Relaxed surfaces of CaBa2Si2Cu2 (R-3m)

Miller indices refer to the conventional cell with roughly a = 4.2 Å, c = 38.5 Å. A slab's termination, or an adsorbate's site, needn't be the most stable one. Unless it was free, the lattice is the bulk crystal's, which may come from another functional.

A (0001) slab (2 Ba, 1 Ca, 2 Cu and 2 Si atoms, net moment 0.4 μB), relaxed in r2SCAN+rVV10:
7
Lattice="4.2172 0 0 -2.1086 3.6522 0 0 0 24.1252" pbc="T T F"
Ba 0 0 7.992
Si 2.109 1.217 10.072
Cu 0 2.435 10.19
Ca 0 0 12.063
Cu 2.109 1.217 13.936
Si 0 2.435 14.054
Ba 0 0 16.133
